Relaxed structures: P-31c Ti3O(0001) on Pm-3m CsBr(100)

5 cells of Ti3O(0001) on 6 of CsBr(100), with [1-100] along [001]; the film is strained by +0.0% and −3.8% in the plane and +1.2% along its normal. The learned potential PET-MAD placed the film on the substrate, for up to three pairs of terminations. DFT then relaxed up to 6 Å on each side of the interface, with the rest of the substrate held and the rest of the film rigid, and the same atoms of each slab alone.

The interface (30 Br, 30 Cs, 30 O and 90 Ti atoms), relaxed in r2SCAN+rVV10:
180
Lattice="0 8.5418 0 -12.8127 -4.2709 0 0 0 50.4" pbc="T T F"
Br -10.68 -2.133 7.383
Br -6.409 2.138 7.383
Br -2.139 6.409 7.383
Cs -12.808 0.006 9.187
Cs -8.542 0 9.191
Cs -4.266 0.006 9.187
Cs 0 0 9.191
Cs -8.537 4.277 9.187
Cs -4.271 4.271 9.191
Br -6.404 -2.134 11.233
Br -10.675 2.137 11.233
Br -2.133 2.137 11.233
Br -10.681 -2.134 11.443
Br -6.41 2.137 11.443
Br -2.139 6.408 11.443
Cs -8.542 0 13.464
Cs -4.271 0 13.464
Cs 0 0 13.464
Cs -8.542 4.271 13.464
Cs -4.271 4.271 13.464
Cs 0 4.271 13.464
Br -10.677 -2.135 15.599
Br -6.406 -2.135 15.599
Br -10.677 2.135 15.599
Br -6.406 2.135 15.599
Br -2.135 2.135 15.599
Br -2.135 6.406 15.599
Cs -8.542 0 17.735
Cs -4.271 0 17.735
Cs 0 0 17.735
Cs -8.542 4.271 17.735
Cs -4.271 4.271 17.735
Cs 0 4.271 17.735
Br -10.677 -2.135 19.87
Br -6.406 -2.135 19.87
Br -10.677 2.135 19.87
Br -6.406 2.135 19.87
Br -2.135 2.135 19.87
Br -2.135 6.406 19.87
Cs -8.542 0 22.005
Cs -4.271 0 22.005
Cs 0 0 22.005
Cs -8.542 4.271 22.005
Cs -4.271 4.271 22.005
Cs 0 4.271 22.005
Br -10.658 2.101 24.01
Br -2.165 2.095 24.014
Br -10.649 -2.145 24.183
Br -6.416 -2.097 24.203
Br -2.173 6.394 24.188
Br -6.416 2.236 24.3
Cs -12.545 4.094 26.07
Cs -0.276 4.088 26.071
Cs -8.733 0.172 26.236
Cs -4.096 0.157 26.24
Cs -8.486 4.384 26.569
Cs -4.389 4.378 26.564
Br -6.43 -1.407 28.1
Br -11.355 1.655 28.122
Br -1.497 1.66 28.121
O -3.839 0.074 29.201
O -8.904 0.201 29.206
O -6.461 4.326 29.194
O -11.536 4.505 29.172
O -1.337 4.478 29.184
Ti -8.183 -1.282 30.24
Ti -10.594 0.107 30.21
Ti -5.496 0.185 30.207
Ti -0.351 0.157 30.202
Ti -3.106 1.578 30.244
Ti -10.644 3.086 30.246
Ti -0.44 3.075 30.232
Ti -0.478 5.879 30.243
Ti -10.676 -2.69 30.262
Ti -8.132 1.577 30.288
Ti -5.565 2.99 30.291
Ti -8.053 4.393 30.287
Ti -2.939 4.462 30.257
Ti -5.545 5.759 30.251
Ti -3.018 7.271 30.287
Ti -12.282 0.173 32.41
Ti -7.158 0.151 32.42
Ti -2.019 0.163 32.411
Ti -4.592 4.415 32.448
Ti -12.332 -2.675 32.453
Ti -9.772 -1.256 32.489
Ti -4.657 -1.278 32.457
Ti -9.781 1.59 32.461
Ti -4.648 1.555 32.502
Ti -12.332 3.015 32.452
Ti -7.204 2.996 32.499
Ti -2.097 2.993 32.453
Ti -9.716 4.44 32.45
Ti -7.21 5.849 32.468
Ti -2.076 5.847 32.489
O -8.914 -2.679 33.74
O -11.488 -1.264 33.733
O -6.359 -1.277 33.735
O -11.485 1.593 33.729
O -6.361 1.576 33.744
O -1.229 1.592 33.728
O -8.924 2.997 33.742
O -3.787 2.993 33.742
O -3.796 5.86 33.736
O -1.228 7.277 33.733
Ti -10.619 -2.682 35.006
Ti -8.058 -1.266 34.996
Ti -10.675 0.158 35.027
Ti -5.55 0.158 35.027
Ti -0.425 0.158 35.027
Ti -8.057 1.589 35.006
Ti -2.931 1.589 35.006
Ti -10.621 3.005 34.996
Ti -5.496 3.005 34.996
Ti -0.371 3.005 34.996
Ti -8.113 4.429 35.027
Ti -2.988 4.429 35.027
Ti -5.494 5.86 35.006
Ti -0.369 5.86 35.006
Ti -2.933 7.276 34.996
Ti -12.326 -2.695 37.247
Ti -9.707 -1.265 37.227
Ti -4.582 -1.265 37.227
Ti -9.764 1.576 37.247
Ti -4.639 1.576 37.247
Ti -12.269 3.006 37.227
Ti -7.144 3.006 37.227
Ti -2.019 3.006 37.227
Ti -7.201 5.847 37.247
Ti -2.076 5.847 37.247
Ti -12.325 0.16 37.251
Ti -7.2 0.16 37.251
Ti -2.075 0.16 37.251
Ti -9.762 4.431 37.251
Ti -4.637 4.431 37.251
O -8.9 -2.692 38.523
O -8.896 0.162 38.512
O -3.771 0.162 38.512
O -11.463 1.579 38.523
O -6.337 1.579 38.523
O -1.212 1.579 38.523
O -11.458 4.433 38.512
O -6.333 4.433 38.512
O -1.208 4.433 38.512
O -3.775 5.85 38.523
Ti -10.595 -2.692 39.774
Ti -8.073 -1.267 39.783
Ti -10.595 0.158 39.761
Ti -5.47 0.158 39.761
Ti -0.345 0.158 39.761
Ti -8.032 1.579 39.774
Ti -2.907 1.579 39.774
Ti -10.635 3.003 39.783
Ti -5.51 3.004 39.783
Ti -0.385 3.004 39.783
Ti -8.032 4.429 39.761
Ti -2.907 4.429 39.761
Ti -5.47 5.85 39.774
Ti -0.345 5.85 39.774
Ti -2.948 7.274 39.783
Ti -12.31 -2.688 41.999
Ti -9.663 -1.29 42.001
Ti -4.538 -1.29 42.001
Ti -12.218 0.186 41.981
Ti -7.092 0.186 41.981
Ti -1.967 0.186 41.981
Ti -9.748 1.583 41.999
Ti -4.623 1.583 41.999
Ti -12.225 2.981 42.001
Ti -7.1 2.981 42.001
Ti -1.975 2.981 42.001
Ti -9.655 4.457 41.981
Ti -4.53 4.457 41.981
Ti -7.185 5.854 41.999
Ti -2.06 5.854 41.999
O -8.82 -2.691 43.016
O -11.383 1.58 43.016
O -6.257 1.58 43.016
O -1.132 1.58 43.016
O -3.695 5.851 43.016

The strained slab of P-31c Ti3O(0001) alone (30 O and 90 Ti atoms), relaxed in r2SCAN+rVV10:
120
Lattice="0 8.5418 0 -12.8127 -4.2709 0 0 0 26.88" pbc="T T F"
O -8.954 0.157 6.558
O -3.829 0.157 6.558
O -11.516 4.428 6.558
O -6.392 4.428 6.558
O -1.266 4.428 6.558
Ti -10.602 0.156 7.534
Ti -5.477 0.156 7.534
Ti -0.352 0.156 7.534
Ti -8.04 4.426 7.534
Ti -2.915 4.427 7.534
Ti -10.69 -2.701 7.576
Ti -8.126 -1.255 7.575
Ti -8.127 1.569 7.576
Ti -3.002 1.57 7.576
Ti -10.689 3.016 7.575
Ti -5.564 3.016 7.575
Ti -0.439 3.017 7.575
Ti -5.565 5.84 7.576
Ti -0.439 5.841 7.576
Ti -3.001 7.287 7.575
Ti -12.264 0.156 9.743
Ti -7.138 0.156 9.743
Ti -2.013 0.156 9.743
Ti -9.701 4.426 9.743
Ti -4.576 4.426 9.743
Ti -12.319 -2.695 9.793
Ti -9.757 -1.268 9.792
Ti -4.632 -1.268 9.791
Ti -9.757 1.576 9.793
Ti -4.631 1.575 9.793
Ti -12.32 3.003 9.792
Ti -7.195 3.003 9.792
Ti -2.07 3.003 9.792
Ti -7.194 5.846 9.793
Ti -2.069 5.847 9.793
O -8.904 -2.685 11.052
O -11.465 -1.276 11.055
O -6.34 -1.276 11.055
O -11.466 1.586 11.052
O -6.341 1.586 11.052
O -1.216 1.586 11.052
O -8.903 2.995 11.055
O -3.778 2.995 11.055
O -3.779 5.856 11.052
O -1.215 7.266 11.055
Ti -10.601 -2.685 12.323
Ti -8.04 -1.269 12.313
Ti -10.657 0.155 12.343
Ti -5.532 0.155 12.343
Ti -0.407 0.155 12.343
Ti -8.039 1.586 12.323
Ti -2.914 1.586 12.323
Ti -10.603 3.002 12.313
Ti -5.478 3.002 12.313
Ti -0.353 3.002 12.313
Ti -8.095 4.426 12.343
Ti -2.97 4.426 12.343
Ti -5.476 5.857 12.323
Ti -0.351 5.857 12.323
Ti -2.915 7.273 12.313
Ti -9.689 -1.268 14.544
Ti -4.564 -1.268 14.544
Ti -12.252 3.002 14.544
Ti -7.127 3.002 14.544
Ti -2.001 3.002 14.544
Ti -12.308 -2.698 14.563
Ti -12.307 0.157 14.568
Ti -7.182 0.157 14.568
Ti -2.057 0.157 14.568
Ti -9.746 1.573 14.563
Ti -4.621 1.573 14.563
Ti -9.744 4.428 14.568
Ti -4.619 4.428 14.568
Ti -7.183 5.843 14.563
Ti -2.058 5.843 14.563
O -8.882 -2.695 15.839
O -8.878 0.159 15.828
O -3.753 0.159 15.828
O -11.445 1.576 15.839
O -6.319 1.576 15.839
O -1.194 1.576 15.839
O -11.44 4.429 15.828
O -6.315 4.429 15.828
O -1.19 4.429 15.828
O -3.757 5.846 15.839
Ti -10.577 -2.695 17.09
Ti -8.055 -1.271 17.099
Ti -10.577 0.155 17.078
Ti -5.452 0.155 17.078
Ti -0.327 0.155 17.078
Ti -8.014 1.576 17.09
Ti -2.889 1.576 17.09
Ti -10.618 3 17.099
Ti -5.492 3 17.099
Ti -0.367 3 17.099
Ti -8.014 4.426 17.078
Ti -2.889 4.426 17.078
Ti -5.452 5.847 17.09
Ti -0.327 5.847 17.09
Ti -2.93 7.271 17.099
Ti -12.292 -2.691 19.316
Ti -9.645 -1.293 19.317
Ti -4.52 -1.293 19.317
Ti -12.2 0.183 19.297
Ti -7.075 0.183 19.297
Ti -1.95 0.183 19.297
Ti -9.73 1.58 19.316
Ti -4.605 1.58 19.316
Ti -12.207 2.978 19.317
Ti -7.082 2.978 19.317
Ti -1.957 2.978 19.317
Ti -9.637 4.454 19.297
Ti -4.512 4.454 19.297
Ti -7.167 5.851 19.316
Ti -2.042 5.851 19.316
O -8.802 -2.694 20.332
O -11.365 1.577 20.332
O -6.24 1.577 20.332
O -1.114 1.577 20.332
O -3.677 5.848 20.332

The interface (30 Br, 30 Cs, 30 O and 90 Ti atoms), relaxed in r2SCAN+rVV10:
180
Lattice="0 8.5418 0 -12.8127 -4.2709 0 0 0 50.4" pbc="T T F"
Br -10.68 -2.133 7.402
Br -6.409 2.138 7.402
Br -2.139 6.409 7.402
Cs -12.808 0.006 9.206
Cs -8.542 0 9.21
Cs -4.266 0.006 9.206
Cs 0 0 9.21
Cs -8.537 4.277 9.206
Cs -4.271 4.271 9.21
Br -6.404 -2.134 11.252
Br -10.675 2.137 11.252
Br -2.133 2.137 11.252
Br -10.681 -2.134 11.462
Br -6.41 2.137 11.462
Br -2.139 6.408 11.462
Cs -8.542 0 13.483
Cs -4.271 0 13.483
Cs 0 0 13.483
Cs -8.542 4.271 13.483
Cs -4.271 4.271 13.483
Cs 0 4.271 13.483
Br -10.677 -2.135 15.618
Br -6.406 -2.135 15.618
Br -10.677 2.135 15.618
Br -6.406 2.135 15.618
Br -2.135 2.135 15.618
Br -2.135 6.406 15.618
Cs -8.542 0 17.754
Cs -4.271 0 17.754
Cs 0 0 17.754
Cs -8.542 4.271 17.754
Cs -4.271 4.271 17.754
Cs 0 4.271 17.754
Br -10.677 -2.135 19.889
Br -6.406 -2.135 19.889
Br -10.677 2.135 19.889
Br -6.406 2.135 19.889
Br -2.135 2.135 19.889
Br -2.135 6.406 19.889
Cs -8.542 0 22.025
Cs -4.271 0 22.025
Cs 0 0 22.025
Cs -8.542 4.271 22.025
Cs -4.271 4.271 22.025
Cs 0 4.271 22.025
Br -10.744 2.087 24.074
Br -10.729 -2.11 24.16
Br -6.444 -2.123 24.169
Br -6.418 2.094 24.175
Br -2.189 2.17 24.173
Br -2.184 6.428 24.201
Cs -8.682 4.161 25.946
Cs -12.8 0.092 26.296
Cs -0.118 0.07 26.253
Cs -4.338 4.317 26.315
Cs -8.6 -0.035 26.395
Cs -4.365 -0.008 26.4
Br -10.654 2.431 28.115
Br -2.114 2.304 28.215
Br -7.008 5.835 28.231
Ti -11.237 -1.685 30.221
Ti -6.001 -1.489 30.248
Ti -11.387 1.062 30.238
Ti -0.912 1.123 30.243
Ti -8.68 2.601 30.179
Ti -3.733 2.701 30.248
Ti -6.193 4.037 30.229
Ti -11.278 4.071 30.19
Ti -8.759 -0.19 30.316
Ti -3.585 -0.173 30.277
Ti -6.182 1.259 30.265
Ti -1.057 4.082 30.254
Ti -8.817 5.472 30.259
Ti -3.593 5.536 30.262
Ti -1.01 6.888 30.271
Ti -10.325 2.602 32.342
Ti -7.729 -1.647 32.386
Ti -2.687 1.243 32.42
Ti -0.071 2.64 32.398
Ti -7.844 4.055 32.445
Ti -5.279 5.472 32.436
Ti -2.636 6.929 32.434
Ti -10.405 -3.081 32.471
Ti -10.392 -0.238 32.484
Ti -5.243 -0.195 32.503
Ti -7.825 1.195 32.472
Ti -5.212 2.641 32.459
Ti -2.716 4.077 32.45
Ti -0.157 5.471 32.491
Ti -0.138 8.317 32.474
O -12.101 -3.073 33.721
O -12.103 -0.212 33.727
O -6.975 -0.212 33.727
O -1.851 -0.182 33.721
O -9.536 1.202 33.718
O -4.385 1.217 33.736
O -9.544 4.044 33.704
O -4.417 4.081 33.724
O -6.974 5.465 33.717
O -1.858 5.478 33.733
Ti -11.306 -1.641 35.022
Ti -6.179 -1.639 35.016
Ti -8.677 -0.222 34.992
Ti -3.547 -0.202 35.004
Ti -11.231 1.21 34.98
Ti -6.108 1.211 34.987
Ti -0.98 1.214 34.983
Ti -8.738 2.633 35.014
Ti -3.617 2.648 35.022
Ti -11.236 4.047 34.987
Ti -6.122 4.059 34.993
Ti -0.997 4.056 34.992
Ti -8.672 5.479 34.972
Ti -3.555 5.495 34.982
Ti -1.058 6.912 35.024
Ti -10.289 -3.063 37.209
Ti -7.781 -1.638 37.233
Ti -10.346 -0.222 37.228
Ti -5.22 -0.222 37.228
Ti -7.726 1.208 37.209
Ti -2.601 1.208 37.209
Ti -10.344 2.633 37.233
Ti -5.219 2.633 37.233
Ti -0.094 2.633 37.233
Ti -7.783 4.049 37.228
Ti -2.658 4.049 37.228
Ti -5.164 5.479 37.209
Ti -0.038 5.479 37.209
Ti -2.656 6.904 37.233
Ti -0.095 8.319 37.228
O -9.479 -1.637 38.495
O -12.045 -0.219 38.505
O -6.92 -0.219 38.505
O -1.795 -0.219 38.505
O -12.042 2.634 38.495
O -6.917 2.634 38.495
O -1.792 2.634 38.495
O -9.482 4.052 38.505
O -4.357 4.052 38.505
O -4.354 6.905 38.495
Ti -11.181 -1.643 39.741
Ti -6.055 -1.643 39.741
Ti -8.618 2.628 39.741
Ti -3.493 2.628 39.741
Ti -0.93 6.899 39.741
Ti -8.619 -0.222 39.753
Ti -3.494 -0.222 39.753
Ti -11.222 1.209 39.772
Ti -6.097 1.209 39.772
Ti -0.972 1.209 39.772
Ti -11.181 4.049 39.753
Ti -6.056 4.049 39.753
Ti -0.931 4.049 39.753
Ti -8.66 5.48 39.772
Ti -3.535 5.48 39.772
Ti -10.329 -3.099 42.038
Ti -12.79 -1.643 42.013
Ti -7.665 -1.643 42.013
Ti -10.326 -0.185 42.026
Ti -5.201 -0.185 42.026
Ti -7.767 1.172 42.038
Ti -2.642 1.172 42.038
Ti -10.228 2.628 42.013
Ti -5.103 2.628 42.013
Ti -7.764 4.086 42.026
Ti -2.639 4.086 42.026
Ti -5.204 5.443 42.038
Ti -0.079 5.443 42.038
Ti -2.54 6.899 42.013
Ti -0.076 8.357 42.026
O -11.984 -3.082 42.997
O -11.981 -0.211 42.993
O -6.856 -0.211 42.993
O -1.731 -0.211 42.993
O -9.422 1.189 42.997
O -4.297 1.189 42.997
O -9.418 4.06 42.993
O -4.293 4.06 42.993
O -6.859 5.46 42.997
O -1.734 5.46 42.997

The strained slab of P-31c Ti3O(0001) alone (30 O and 90 Ti atoms), relaxed in r2SCAN+rVV10:
120
Lattice="0 8.5418 0 -12.8127 -4.2709 0 0 0 25.92" pbc="T T F"
Ti -11.275 -1.632 6.576
Ti -6.149 -1.632 6.576
Ti -8.794 -0.197 6.611
Ti -3.668 -0.196 6.611
Ti -11.345 1.2 6.607
Ti -6.221 1.199 6.607
Ti -1.095 1.199 6.607
Ti -8.711 2.639 6.576
Ti -3.585 2.639 6.576
Ti -11.355 4.074 6.611
Ti -6.231 4.074 6.611
Ti -1.105 4.074 6.611
Ti -8.783 5.471 6.607
Ti -3.657 5.47 6.607
Ti -1.024 6.91 6.576
Ti -7.776 -1.632 8.748
Ti -10.338 2.639 8.748
Ti -5.213 2.639 8.747
Ti -0.088 2.638 8.748
Ti -2.651 6.91 8.748
Ti -10.423 -3.058 8.809
Ti -10.424 -0.206 8.814
Ti -5.299 -0.205 8.814
Ti -7.861 1.213 8.809
Ti -2.735 1.213 8.809
Ti -7.862 4.065 8.814
Ti -2.737 4.065 8.814
Ti -5.298 5.484 8.809
Ti -0.173 5.484 8.809
Ti -0.174 8.336 8.814
O -12.125 -3.067 10.076
O -12.132 -0.198 10.073
O -7.007 -0.198 10.073
O -1.882 -0.198 10.073
O -9.562 1.204 10.076
O -4.437 1.205 10.076
O -9.57 4.073 10.073
O -4.445 4.073 10.073
O -7 5.476 10.076
O -1.875 5.476 10.076
Ti -8.708 -0.213 11.343
Ti -3.583 -0.213 11.343
Ti -11.262 1.217 11.332
Ti -6.136 1.217 11.332
Ti -1.011 1.217 11.332
Ti -11.27 4.058 11.343
Ti -6.145 4.058 11.343
Ti -1.02 4.058 11.343
Ti -8.699 5.488 11.332
Ti -3.574 5.488 11.332
Ti -11.334 -1.63 11.367
Ti -6.209 -1.63 11.367
Ti -8.772 2.641 11.367
Ti -3.646 2.641 11.367
Ti -1.084 6.912 11.367
Ti -10.313 -3.057 13.558
Ti -7.806 -1.631 13.582
Ti -10.37 -0.216 13.577
Ti -5.245 -0.216 13.577
Ti -7.751 1.214 13.558
Ti -2.626 1.214 13.558
Ti -10.369 2.64 13.582
Ti -5.243 2.64 13.582
Ti -0.118 2.64 13.582
Ti -7.808 4.055 13.577
Ti -2.683 4.055 13.577
Ti -5.188 5.485 13.558
Ti -0.063 5.485 13.558
Ti -2.681 6.911 13.582
Ti -0.12 8.326 13.577
O -9.504 -1.63 14.844
O -12.066 2.641 14.844
O -6.941 2.641 14.844
O -1.816 2.641 14.844
O -4.379 6.912 14.844
O -12.069 -0.213 14.854
O -6.944 -0.213 14.854
O -1.819 -0.213 14.854
O -9.507 4.058 14.854
O -4.382 4.058 14.854
Ti -11.205 -1.636 16.09
Ti -6.08 -1.637 16.09
Ti -8.643 -0.215 16.102
Ti -3.518 -0.215 16.102
Ti -11.247 1.215 16.121
Ti -6.122 1.215 16.121
Ti -0.997 1.215 16.121
Ti -8.643 2.634 16.09
Ti -3.517 2.634 16.09
Ti -11.206 4.056 16.102
Ti -6.081 4.056 16.102
Ti -0.956 4.056 16.102
Ti -8.685 5.486 16.121
Ti -3.559 5.486 16.121
Ti -0.955 6.905 16.09
Ti -10.354 -3.092 18.387
Ti -7.69 -1.637 18.362
Ti -10.351 -0.179 18.375
Ti -5.226 -0.179 18.375
Ti -7.791 1.179 18.387
Ti -2.666 1.179 18.387
Ti -10.253 2.634 18.362
Ti -5.127 2.634 18.362
Ti -0.002 2.634 18.362
Ti -7.788 4.092 18.375
Ti -2.663 4.092 18.375
Ti -5.229 5.45 18.387
Ti -0.104 5.45 18.387
Ti -2.565 6.905 18.362
Ti -0.101 8.363 18.375
O -12.009 -3.076 19.346
O -12.005 -0.204 19.342
O -6.88 -0.205 19.342
O -1.755 -0.204 19.342
O -9.446 1.195 19.346
O -4.321 1.195 19.346
O -9.443 4.066 19.342
O -4.318 4.066 19.342
O -6.884 5.466 19.346
O -1.759 5.466 19.346

The interface (30 Br, 30 Cs, 30 O and 90 Ti atoms), relaxed in r2SCAN+rVV10:
180
Lattice="0 8.5418 0 -12.8127 -4.2709 0 0 0 48" pbc="T T F"
Br -10.68 -2.133 6.671
Br -6.409 2.138 6.671
Br -2.139 6.409 6.671
Cs -12.808 0.006 8.475
Cs -8.542 0 8.479
Cs -4.266 0.006 8.475
Cs 0 0 8.479
Cs -8.537 4.277 8.475
Cs -4.271 4.271 8.479
Br -6.404 -2.134 10.521
Br -10.675 2.137 10.521
Br -2.133 2.137 10.521
Br -10.681 -2.134 10.731
Br -6.41 2.137 10.731
Br -2.139 6.408 10.731
Cs -8.542 0 12.752
Cs -4.271 0 12.752
Cs 0 0 12.752
Cs -8.542 4.271 12.752
Cs -4.271 4.271 12.752
Cs 0 4.271 12.752
Br -10.677 -2.135 14.887
Br -6.406 -2.135 14.887
Br -10.677 2.135 14.887
Br -6.406 2.135 14.887
Br -2.135 2.135 14.887
Br -2.135 6.406 14.887
Cs -8.542 0 17.023
Cs -4.271 0 17.023
Cs 0 0 17.023
Cs -8.542 4.271 17.023
Cs -4.271 4.271 17.023
Cs 0 4.271 17.023
Br -10.677 -2.135 19.158
Br -6.406 -2.135 19.158
Br -10.677 2.135 19.158
Br -6.406 2.135 19.158
Br -2.135 2.135 19.158
Br -2.135 6.406 19.158
Cs -8.542 0 21.294
Cs -4.271 0 21.294
Cs 0 0 21.294
Cs -8.542 4.271 21.294
Cs -4.271 4.271 21.294
Cs 0 4.271 21.294
Br -10.678 2.127 23.216
Br -10.635 -2.137 23.456
Br -6.261 2.134 23.487
Br -2.164 2.131 23.459
Br -2.244 6.405 23.495
Br -6.407 6.402 23.557
Cs -12.783 0.123 25.358
Cs -8.553 0.275 25.429
Cs -8.57 3.981 25.419
Cs -12.766 4.136 25.352
Cs -4.26 -0.018 25.839
Cs -4.27 4.277 25.843
Br -10.943 2.121 27.292
Br -1.002 2.122 27.409
Br -8.43 -2.15 27.483
O -11.063 -3.583 28.501
O -11.072 -0.72 28.511
O -5.842 -0.709 28.524
O -8.424 0.737 28.513
O -8.439 3.497 28.519
O -5.83 4.939 28.515
O -0.86 4.984 28.508
O -0.875 7.802 28.52
O -3.418 0.625 28.554
O -3.425 3.611 28.558
Ti -12.698 -3.624 29.485
Ti -10.262 -2.15 29.541
Ti -12.706 -0.677 29.502
Ti -7.561 -0.662 29.539
Ti -10.121 0.64 29.476
Ti -2.628 2.119 29.542
Ti -10.13 3.597 29.495
Ti -7.549 4.892 29.514
Ti -5.127 6.388 29.544
Ti -2.463 -0.707 29.572
Ti -5.033 0.66 29.625
Ti -7.66 2.12 29.6
Ti -5.035 3.57 29.64
Ti -2.451 4.939 29.552
Ti -0.008 6.395 29.556
Ti -6.715 -2.153 31.793
Ti -11.86 -2.149 31.795
Ti -9.289 -0.73 31.782
Ti -4.168 -0.733 31.828
Ti -11.791 0.695 31.752
Ti -6.69 0.697 31.802
Ti -1.552 0.69 31.765
Ti -9.291 2.123 31.798
Ti -4.167 2.117 31.845
Ti -6.735 3.54 31.824
Ti -1.605 3.544 31.786
Ti -11.842 3.55 31.775
Ti -9.237 4.97 31.754
Ti -4.111 4.971 31.798
Ti -1.597 6.387 31.826
O -8.429 -2.144 33.069
O -10.992 -0.734 33.065
O -5.877 -0.737 33.084
O -10.995 2.128 33.067
O -5.87 2.127 33.095
O -0.743 2.127 33.068
O -8.439 3.544 33.075
O -3.299 3.537 33.082
O -3.3 6.397 33.086
O -0.732 7.811 33.071
Ti -10.134 -2.15 34.334
Ti -12.695 -0.735 34.349
Ti -7.57 -0.735 34.349
Ti -2.445 -0.735 34.349
Ti -12.697 2.121 34.334
Ti -7.572 2.121 34.334
Ti -2.447 2.121 34.334
Ti -10.133 3.536 34.349
Ti -5.008 3.536 34.349
Ti -5.009 6.392 34.334
Ti -12.751 -3.574 34.365
Ti -10.188 0.697 34.365
Ti -5.063 0.697 34.365
Ti -7.626 4.968 34.365
Ti -2.501 4.968 34.365
Ti -11.746 -2.148 36.554
Ti -6.621 -2.148 36.554
Ti -9.234 -0.721 36.572
Ti -4.109 -0.721 36.572
Ti -11.8 0.692 36.58
Ti -6.674 0.692 36.58
Ti -1.549 0.692 36.58
Ti -9.184 2.123 36.554
Ti -4.059 2.123 36.554
Ti -11.797 3.55 36.572
Ti -6.671 3.55 36.572
Ti -1.546 3.55 36.572
Ti -9.237 4.963 36.58
Ti -4.112 4.963 36.58
Ti -1.496 6.393 36.554
O -10.934 -3.577 37.849
O -10.933 -0.726 37.849
O -5.808 -0.726 37.849
O -8.371 0.694 37.849
O -3.246 0.694 37.849
O -8.371 3.545 37.849
O -3.246 3.545 37.849
O -5.808 4.965 37.849
O -0.683 4.965 37.849
O -0.683 7.816 37.849
Ti -12.627 -3.582 39.089
Ti -10.115 -2.15 39.115
Ti -12.63 -0.723 39.095
Ti -7.505 -0.723 39.095
Ti -2.38 -0.723 39.095
Ti -10.064 0.689 39.089
Ti -4.939 0.689 39.089
Ti -12.677 2.121 39.115
Ti -7.552 2.121 39.115
Ti -2.427 2.121 39.115
Ti -10.067 3.548 39.095
Ti -4.942 3.548 39.095
Ti -7.502 4.96 39.089
Ti -2.376 4.96 39.089
Ti -4.99 6.392 39.115
Ti -11.747 -2.159 41.33
Ti -6.622 -2.159 41.33
Ti -9.176 -0.728 41.307
Ti -4.051 -0.728 41.307
Ti -11.728 0.698 41.301
Ti -6.603 0.698 41.301
Ti -1.478 0.698 41.301
Ti -9.185 2.112 41.33
Ti -4.059 2.112 41.33
Ti -11.739 3.543 41.307
Ti -6.614 3.543 41.307
Ti -1.489 3.543 41.307
Ti -9.165 4.969 41.301
Ti -4.04 4.969 41.301
Ti -1.497 6.383 41.33

The strained slab of P-31c Ti3O(0001) alone (30 O and 90 Ti atoms), relaxed in r2SCAN+rVV10:
120
Lattice="0 8.5418 0 -12.8127 -4.2709 0 0 0 25.92" pbc="T T F"
O -11.031 -3.589 6.572
O -11.046 -0.718 6.581
O -5.92 -0.718 6.581
O -8.469 0.682 6.572
O -3.343 0.682 6.572
O -8.483 3.553 6.581
O -3.358 3.553 6.581
O -5.906 4.953 6.572
O -0.781 4.953 6.572
O -0.795 7.823 6.581
Ti -12.681 -3.626 7.53
Ti -10.118 0.645 7.53
Ti -4.993 0.645 7.53
Ti -7.555 4.916 7.53
Ti -2.43 4.916 7.53
Ti -10.255 -2.151 7.566
Ti -12.689 -0.681 7.554
Ti -7.564 -0.681 7.554
Ti -2.439 -0.681 7.554
Ti -7.692 2.12 7.566
Ti -2.567 2.12 7.566
Ti -10.126 3.59 7.554
Ti -5.001 3.59 7.554
Ti -5.13 6.391 7.566
Ti -0.005 6.391 7.566
Ti -11.835 -2.152 9.824
Ti -6.71 -2.152 9.824
Ti -9.277 -0.726 9.809
Ti -4.152 -0.726 9.809
Ti -11.788 0.697 9.785
Ti -6.663 0.697 9.785
Ti -1.538 0.697 9.785
Ti -9.272 2.119 9.824
Ti -4.147 2.119 9.824
Ti -11.839 3.545 9.809
Ti -6.714 3.545 9.809
Ti -1.589 3.545 9.809
Ti -9.226 4.968 9.785
Ti -4.101 4.968 9.785
Ti -1.585 6.39 9.824
O -8.415 -2.142 11.086
O -10.979 -0.732 11.084
O -5.854 -0.732 11.084
O -10.978 2.129 11.086
O -5.853 2.129 11.086
O -0.728 2.129 11.086
O -8.416 3.539 11.084
O -3.291 3.539 11.084
O -3.29 6.399 11.086
O -0.729 7.81 11.084
Ti -10.12 -2.149 12.342
Ti -12.682 2.122 12.342
Ti -7.557 2.122 12.342
Ti -2.432 2.122 12.342
Ti -4.995 6.393 12.342
Ti -12.736 -3.573 12.373
Ti -12.681 -0.734 12.357
Ti -7.556 -0.734 12.357
Ti -2.43 -0.734 12.357
Ti -10.174 0.698 12.373
Ti -5.049 0.698 12.373
Ti -10.118 3.537 12.357
Ti -4.993 3.537 12.357
Ti -7.611 4.969 12.373
Ti -2.486 4.969 12.373
Ti -11.732 -2.147 14.562
Ti -6.606 -2.147 14.562
Ti -9.22 -0.72 14.58
Ti -4.095 -0.72 14.58
Ti -11.785 0.693 14.588
Ti -6.66 0.693 14.588
Ti -1.535 0.693 14.588
Ti -9.169 2.124 14.562
Ti -4.044 2.124 14.562
Ti -11.782 3.551 14.58
Ti -6.657 3.551 14.58
Ti -1.532 3.551 14.58
Ti -9.222 4.964 14.588
Ti -4.097 4.964 14.588
Ti -1.481 6.394 14.562
O -10.919 -3.576 15.857
O -10.919 -0.725 15.857
O -5.794 -0.724 15.857
O -8.356 0.695 15.857
O -3.231 0.695 15.857
O -8.356 3.546 15.857
O -3.231 3.546 15.857
O -5.794 4.966 15.857
O -0.669 4.966 15.857
O -0.669 7.817 15.857
Ti -12.612 -3.581 17.097
Ti -10.1 -2.149 17.123
Ti -12.615 -0.722 17.103
Ti -7.49 -0.722 17.103
Ti -2.365 -0.722 17.103
Ti -10.05 0.69 17.097
Ti -4.925 0.69 17.097
Ti -12.663 2.122 17.123
Ti -7.538 2.122 17.123
Ti -2.413 2.122 17.123
Ti -10.053 3.549 17.103
Ti -4.928 3.549 17.103
Ti -7.487 4.961 17.097
Ti -2.362 4.961 17.097
Ti -4.975 6.393 17.123
Ti -11.733 -2.158 19.338
Ti -6.607 -2.158 19.338
Ti -9.162 -0.727 19.315
Ti -4.037 -0.727 19.315
Ti -11.713 0.699 19.309
Ti -6.588 0.699 19.309
Ti -1.463 0.699 19.309
Ti -9.17 2.113 19.338
Ti -4.045 2.113 19.338
Ti -11.724 3.544 19.315
Ti -6.599 3.544 19.315
Ti -1.474 3.544 19.315
Ti -9.151 4.97 19.309
Ti -4.026 4.97 19.309
Ti -1.482 6.384 19.338
